Relaxed structures: Fm-3m Ni(111) on Fm-3m NiO(100)

10 cells of Ni(111) on 3 of NiO(100), with [2-31] along [01-3]; the film is strained by +1.5% and −2.4% in the plane and +0.5% along its normal. The learned potential PET-MAD placed the film on the substrate, for up to three pairs of terminations. DFT then relaxed up to 6 Å on each side of the interface, with the rest of the substrate held and the rest of the film rigid, and the same atoms of each slab alone.

The strained slab of Fm-3m Ni(111) alone (Ni60), relaxed in r2SCAN+rVV10:
60
Lattice="2.9364 5.8625 0 -5.8727 5.8625 0 0 0 24" pbc="T T F"
Ni -0.071 0.641 7.009
Ni -0.658 2.986 7.009
Ni -3.007 3.573 7.009
Ni 1.103 4.745 7.009
Ni -1.246 5.331 7.009
Ni -3.595 5.918 7.009
Ni 0.516 7.09 7.009
Ni -1.833 7.676 7.009
Ni -4.182 8.262 7.009
Ni -2.42 10.021 7.009
Ni 0.325 2.003 8.993
Ni -2.024 2.59 8.993
Ni -0.262 4.348 8.993
Ni -2.611 4.935 8.993
Ni -4.96 5.521 8.993
Ni 1.5 6.107 8.993
Ni -0.849 6.693 8.993
Ni -3.199 7.28 8.993
Ni -1.437 9.038 8.993
Ni -3.786 9.625 8.993
Ni -1.033 1.603 10.996
Ni 0.729 3.361 10.996
Ni -1.62 3.948 10.996
Ni -3.97 4.534 10.996
Ni 2.49 5.12 10.996
Ni 0.141 5.706 10.996
Ni -2.208 6.293 10.996
Ni -4.557 6.879 10.996
Ni -0.446 8.051 10.996
Ni -2.795 8.638 10.996
Ni -0.049 0.619 13.006
Ni -0.636 2.965 13.006
Ni -2.985 3.551 13.006
Ni 1.126 4.723 13.006
Ni -1.223 5.309 13.006
Ni -3.572 5.896 13.006
Ni 0.539 7.068 13.006
Ni -1.81 7.654 13.006
Ni -4.16 8.241 13.006
Ni -2.398 9.999 13.006
Ni 0.343 1.987 15.018
Ni -2.006 2.574 15.018
Ni -0.244 4.332 15.018
Ni -2.593 4.919 15.018
Ni -4.942 5.505 15.018
Ni 1.518 6.091 15.018
Ni -0.832 6.677 15.018
Ni -3.181 7.264 15.018
Ni -1.419 9.022 15.018
Ni -3.768 9.609 15.018
Ni -1.027 1.597 17.031
Ni 0.735 3.355 17.031
Ni -1.615 3.942 17.031
Ni -3.964 4.528 17.031
Ni 2.496 5.114 17.031
Ni 0.147 5.7 17.031
Ni -2.202 6.287 17.031
Ni -4.551 6.873 17.031
Ni -0.44 8.045 17.031
Ni -2.789 8.632 17.031
